Relaxed crystal structures

CuGaSi2P4 (I-42m), relaxed in HSE06+D3:
{"group": "I-42m", "cell": {"a": 5.181, "c": 10.621}, "sites": [["Cu", "2a", 0, 0, 0], ["Si", "4d", 0, 0.5, 0.25], ["Ga", "2b", 0, 0, 0.5], ["P", "8i", 0.243, 0.243, 0.1265]]}

Cu2ZnTiTe4 (I-42m), relaxed in HSE06+D3:
{"group": "I-42m", "cell": {"a": 5.983, "c": 11.778}, "sites": [["Zn", "2a", 0, 0, 0], ["Cu", "4d", 0, 0.5, 0.25], ["Ti", "2b", 0, 0, 0.5], ["Te", "8i", 0.252, 0.252, 0.1292]]}

Cu2ZnTiTe4 (P-42m), relaxed in HSE06+D3:
{"group": "P-42m", "cell": {"a": 5.857, "c": 5.937}, "sites": [["Ti", "1a", 0, 0, 0], ["Cu", "2e", 0.5, 0, 0], ["Zn", "1b", 0.5, 0.5, 0.5], ["Te", "4n", 0.2409, 0.2409, 0.2639]]}

CuAlGe2P4 (I-42m), relaxed in HSE06+D3:
{"group": "I-42m", "cell": {"a": 5.285, "c": 10.77}, "sites": [["Cu", "2a", 0, 0, 0], ["Ge", "4d", 0, 0.5, 0.25], ["Al", "2b", 0, 0, 0.5], ["P", "8i", 0.243, 0.243, 0.1217]]}

LaCu2AlTe4 (I-42m), relaxed in HSE06+D3:
{"group": "I-42m", "cell": {"a": 7.212, "c": 7.939}, "sites": [["La", "2a", 0, 0, 0], ["Cu", "4d", 0, 0.5, 0.25], ["Al", "2b", 0, 0, 0.5], ["Te", "8i", 0.2902, 0.2902, 0.1773]]}

CuAlSi2P4 (I-42m), relaxed in HSE06+D3:
{"group": "I-42m", "cell": {"a": 5.164, "c": 10.718}, "sites": [["Cu", "2a", 0, 0, 0], ["Si", "4d", 0, 0.5, 0.25], ["Al", "2b", 0, 0, 0.5], ["P", "8i", 0.2434, 0.2434, 0.1272]]}

CuInSi2P4 (I-42m), relaxed in HSE06+D3:
{"group": "I-42m", "cell": {"a": 5.228, "c": 11.053}, "sites": [["Cu", "2a", 0, 0, 0], ["Si", "4d", 0, 0.5, 0.25], ["In", "2b", 0, 0, 0.5], ["P", "8i", 0.2305, 0.2305, 0.1328]]}

CuSi2BP4 (I-42m), relaxed in HSE06+D3:
{"group": "I-42m", "cell": {"a": 5.026, "c": 9.83}, "sites": [["Cu", "2a", 0, 0, 0], ["Si", "4d", 0, 0.5, 0.25], ["B", "2b", 0, 0, 0.5], ["P", "8i", 0.2729, 0.2729, 0.1132]]}

CuSi2BAs4 (I-42m), relaxed in r2SCAN:
{"group": "I-42m", "cell": {"a": 5.33, "c": 10.447}, "sites": [["Cu", "2a", 0, 0, 0], ["Si", "4d", 0, 0.5, 0.25], ["B", "2b", 0, 0, 0.5], ["As", "8i", 0.2688, 0.2688, 0.112]]}

CuGe2BP4 (I-42m), relaxed in HSE06+D3:
{"group": "I-42m", "cell": {"a": 5.117, "c": 9.988}, "sites": [["Cu", "2a", 0, 0, 0], ["Ge", "4d", 0, 0.5, 0.25], ["B", "2b", 0, 0, 0.5], ["P", "8i", 0.2723, 0.2723, 0.1083]]}

CuB2P5 (I-42m), relaxed in r2SCAN:
{"group": "I-42m", "cell": {"a": 4.832, "c": 9.752}, "sites": [["Cu", "2a", 0, 0, 0], ["B", "4d", 0, 0.5, 0.25], ["P", "2b", 0, 0, 0.5], ["P", "8i", 0.2474, 0.2474, 0.1384]]}
